Relaxed structures: P-3m1 ZrTe2(0001) on Im-3m W(110)

4 cells of ZrTe2(0001) on 8 of W(110), with [1-100] along [3-31]; the film is strained by +4.0% and −1.5% in the plane and −1.5% along its normal. The learned potential PET-MAD placed the film on the substrate, for up to three pairs of terminations. DFT then relaxed up to 6 Å on each side of the interface, with the rest of the substrate held and the rest of the film rigid, and the same atoms of each slab alone.

The interface (16 Te, 48 W and 8 Zr atoms), relaxed in r2SCAN+rVV10:
72
Lattice="-4.5594 5.1584 0 -6.3832 -5.1584 0 0 0 38.4" pbc="T T F"
W -5.47 -3.866 7.396
W -9.118 -1.287 7.396
W -6.382 -1.287 7.396
W -3.647 -1.287 7.396
W -7.294 1.292 7.396
W -4.559 1.292 7.396
W -1.823 1.292 7.396
W -5.47 3.871 7.396
W -6.382 -5.157 9.547
W -7.294 -2.578 9.547
W -4.558 -2.578 9.547
W -8.206 0.001 9.547
W -5.47 0.001 9.547
W -2.734 0.001 9.547
W -6.382 2.58 9.547
W -3.646 2.58 9.547
W -5.471 -3.869 11.775
W -9.119 -1.29 11.775
W -6.383 -1.29 11.775
W -3.647 -1.29 11.775
W -7.295 1.29 11.775
W -4.559 1.29 11.775
W -1.824 1.29 11.775
W -5.471 3.869 11.775
W -7.294 -2.582 14.006
W -4.561 -2.58 14.013
W -8.205 0.002 14.009
W -5.472 0.001 14.013
W -2.734 -0.001 14.014
W -0.006 0 14.009
W -6.384 2.58 14.016
W -3.65 2.577 14.01
W -5.474 -3.879 16.235
W -9.125 -1.291 16.225
W -6.385 -1.282 16.247
W -1.821 1.299 16.246
W -3.644 -1.288 16.257
W -7.293 1.291 16.255
W -4.565 1.282 16.252
W -5.475 3.854 16.264
W -7.307 -2.586 18.414
W -4.556 -2.579 18.395
W -10.916 0.015 18.444
W -8.214 -0.001 18.421
W -5.499 -0.023 18.431
W -2.743 0.009 18.432
W -3.657 2.57 18.432
W -6.381 2.58 18.468
Te -3.389 -1.398 20.806
Te -6.773 -3.935 20.957
Te -7.254 0.027 21.018
Te -4.127 2.591 21.115
Zr -5.721 -1.808 22.717
Zr -9.691 -0.367 22.809
Zr -2.608 0.89 22.868
Zr -6.408 2.12 22.858
Te -8.051 -2.11 24.466
Te -4.899 0.331 24.518
Te -8.74 1.732 24.538
Te -5.568 4.308 24.534
Te -6.494 -3.898 27.713
Te -3.302 -1.319 27.713
Te -7.178 -0.029 27.713
Te -3.986 2.55 27.713
Zr -5.625 -1.752 29.457
Zr -9.501 -0.463 29.457
Zr -2.434 0.827 29.457
Zr -6.309 2.117 29.457
Te -7.948 -2.172 31.202
Te -4.756 0.408 31.202
Te -8.632 1.697 31.202
Te -5.44 4.276 31.202

The strained slab of P-3m1 ZrTe2(0001) alone (16 Te and 8 Zr atoms), relaxed in r2SCAN+rVV10:
24
Lattice="-4.5594 5.1584 0 -6.3832 -5.1584 0 0 0 24" pbc="T T F"
Te -6.643 -3.896 6.896
Te -3.452 -1.315 6.895
Te -7.326 -0.027 6.895
Te -4.136 2.551 6.894
Zr -5.773 -1.753 8.64
Zr -9.654 -0.465 8.639
Zr -2.582 0.827 8.64
Zr -6.462 2.114 8.637
Te -8.099 -2.166 10.377
Te -4.908 0.412 10.376
Te -8.783 1.701 10.379
Te -5.592 4.279 10.377
Te -6.538 -3.894 13.617
Te -3.346 -1.315 13.617
Te -7.222 -0.026 13.617
Te -4.03 2.553 13.617
Zr -5.669 -1.749 15.361
Zr -9.545 -0.459 15.361
Zr -2.478 0.83 15.361
Zr -6.353 2.12 15.361
Te -7.992 -2.168 17.106
Te -4.8 0.411 17.106
Te -8.676 1.7 17.106
Te -5.484 4.28 17.106
